Relaxed surfaces of Zr4Zn2O (Fd-3m)

Miller indices refer to the conventional cell with roughly a = 12.4 Å. A slab's termination, or an adsorbate's site, needn't be the most stable one. Unless it was free, the lattice is the bulk crystal's, which may come from another functional.

A (111) slab (8 O, 16 Zn and 32 Zr atoms), relaxed in r2SCAN with the first 28 atoms held:
56
Lattice="8.7913 0 0 -4.3956 7.6134 0 0 0 27.7398" pbc="T T F"
Zr -2.198 4.552 6.34
Zr -3.75 7.241 6.34
Zr -0.645 7.241 6.34
Zr 6.593 1.269 6.443
O 2.198 1.229 6.698
O -0.034 5.095 6.698
O 4.43 5.095 6.698
Zr 0.51 2.832 7.064
Zr 3.886 2.832 7.064
Zr 2.198 5.756 7.064
Zn 5.065 0.387 8.649
Zn 8.122 0.387 8.649
Zn 6.593 3.034 8.649
Zr 2.198 0.626 8.921
Zr -0.556 5.397 8.921
Zr 4.952 5.397 8.921
Zn 2.198 3.807 9.108
Zr 0 2.538 10.267
Zr 4.396 2.538 10.267
O -2.198 6.345 10.267
Zr 2.198 6.345 10.267
Zn 6.593 1.269 11.313
Zr -2.198 4.471 11.634
Zr -3.821 7.281 11.634
Zr -0.575 7.281 11.634
Zn 2.198 1.974 11.812
Zn 0.611 4.723 11.812
Zn 3.785 4.723 11.812
Zr -0.577 2.205 13.413
Zr 4.973 2.205 13.413
Zr 2.198 7.011 13.413
O -2.198 3.819 13.847
O -4.385 7.607 13.847
O -0.01 7.607 13.847
Zr 2.198 3.807 13.869
Zr 2.198 0.603 14.31
Zr -0.577 5.409 14.31
Zr 4.972 5.409 14.31
Zn 0.595 2.882 15.875
Zn 3.8 2.882 15.875
Zn 2.198 5.657 15.875
Zr 4.972 0.333 16.062
Zr 8.215 0.333 16.062
Zr 6.593 3.141 16.062
Zn -2.198 6.345 16.457
O 6.593 1.269 17.366
Zr 2.198 1.393 17.519
Zr 0.107 5.014 17.519
Zr 4.288 5.014 17.519
Zr -0.609 2.186 18.707
Zr 5.005 2.186 18.707
Zr 2.198 7.048 18.707
Zn 2.198 3.807 18.91
Zn -2.198 4.756 19.079
Zn -3.573 7.139 19.079
Zn -0.822 7.139 19.079

A (111) slab with H added as an adsorbate (1 H, 8 O, 16 Zn and 32 Zr atoms), relaxed in r2SCAN with the first 28 atoms held:
57
Lattice="8.7913 0 0 -4.3956 7.6134 0 0 0 27.7398" pbc="T T F"
Zr -2.198 4.552 6.34
Zr -3.75 7.241 6.34
Zr -0.645 7.241 6.34
Zr 6.593 1.269 6.443
O 2.198 1.229 6.698
O -0.034 5.095 6.698
O 4.43 5.095 6.698
Zr 0.51 2.832 7.064
Zr 3.886 2.832 7.064
Zr 2.198 5.756 7.064
Zn 5.065 0.387 8.649
Zn 8.122 0.387 8.649
Zn 6.593 3.034 8.649
Zr 2.198 0.626 8.921
Zr -0.556 5.397 8.921
Zr 4.952 5.397 8.921
Zn 2.198 3.807 9.108
Zr 0 2.538 10.267
Zr 4.396 2.538 10.267
O -2.198 6.345 10.267
Zr 2.198 6.345 10.267
Zn 6.593 1.269 11.313
Zr -2.198 4.471 11.634
Zr -3.821 7.281 11.634
Zr -0.575 7.281 11.634
Zn 2.198 1.974 11.812
Zn 0.611 4.723 11.812
Zn 3.785 4.723 11.812
Zr -0.576 2.205 13.419
Zr 4.972 2.205 13.419
Zr 2.198 7.01 13.419
O -2.198 3.818 13.846
O -4.386 7.608 13.846
O -0.01 7.608 13.846
Zr 2.198 3.807 13.877
Zr 2.198 0.601 14.301
Zr -0.578 5.409 14.301
Zr 4.974 5.409 14.301
Zn 0.601 2.885 15.899
Zn 3.794 2.885 15.899
Zn 2.198 5.651 15.899
Zr 4.967 0.33 16.06
Zr 8.22 0.33 16.06
Zr 6.593 3.148 16.06
Zn -2.198 6.345 16.439
O 6.593 1.269 17.346
Zr 2.198 1.357 17.513
Zr 0.076 5.032 17.513
Zr 4.32 5.032 17.513
Zr -0.62 2.18 18.71
Zr 5.016 2.18 18.71
Zr 2.198 7.061 18.71
Zn 2.198 3.807 18.767
Zn -2.198 4.759 19.098
Zn -3.571 7.138 19.097
Zn -0.824 7.138 19.097
H 6.593 1.27 19.832

A (111) slab with H added as an adsorbate (1 H, 8 O, 16 Zn and 32 Zr atoms), relaxed in r2SCAN with the first 28 atoms held:
57
Lattice="8.7913 0 0 -4.3956 7.6134 0 0 0 27.7398" pbc="T T F"
Zn -2.198 4.758 6.163
Zn -3.572 7.138 6.163
Zn -0.824 7.138 6.163
Zn 2.198 3.807 6.347
Zr -0.608 2.187 6.532
Zr 5.004 2.187 6.532
Zr 2.198 7.047 6.532
Zr 2.198 1.386 7.725
Zr 0.102 5.017 7.725
Zr 4.294 5.017 7.725
O 6.593 1.269 7.871
Zn -2.198 6.345 8.804
Zr 4.971 0.332 9.173
Zr 8.216 0.332 9.173
Zr 6.593 3.143 9.173
Zn 0.601 2.885 9.362
Zn 3.795 2.885 9.362
Zn 2.198 5.651 9.362
Zr 2.198 0.605 10.956
Zr -0.575 5.408 10.956
Zr 4.971 5.408 10.956
O 0 0 11.384
O 4.396 0 11.384
O -2.198 3.807 11.384
Zr 2.198 3.807 11.384
Zr -0.575 2.206 11.812
Zr 4.971 2.206 11.812
Zr 2.198 7.009 11.812
Zn 2.198 1.991 13.444
Zn 0.625 4.715 13.444
Zn 3.771 4.715 13.444
Zr -2.198 4.471 13.602
Zr -3.82 7.281 13.602
Zr -0.575 7.281 13.602
Zn 6.593 1.269 13.916
Zr -0.013 2.531 15.003
Zr 4.408 2.531 15.003
O -2.198 6.345 14.972
Zr 2.198 6.359 15.003
Zn 2.198 3.807 16.101
Zr 2.198 0.615 16.315
Zr -0.566 5.403 16.315
Zr 4.962 5.403 16.315
Zn 5.132 0.425 16.668
Zn 8.055 0.425 16.668
Zn 6.593 2.957 16.668
Zr 0.575 2.87 18.206
Zr 3.821 2.87 18.206
Zr 2.198 5.681 18.206
O 2.198 1.188 18.527
O -0.07 5.116 18.527
O 4.465 5.116 18.527
Zr -2.198 4.537 18.89
Zr -3.763 7.248 18.89
Zr -0.633 7.248 18.89
Zr 6.593 1.269 18.974
H 2.198 3.807 19.255
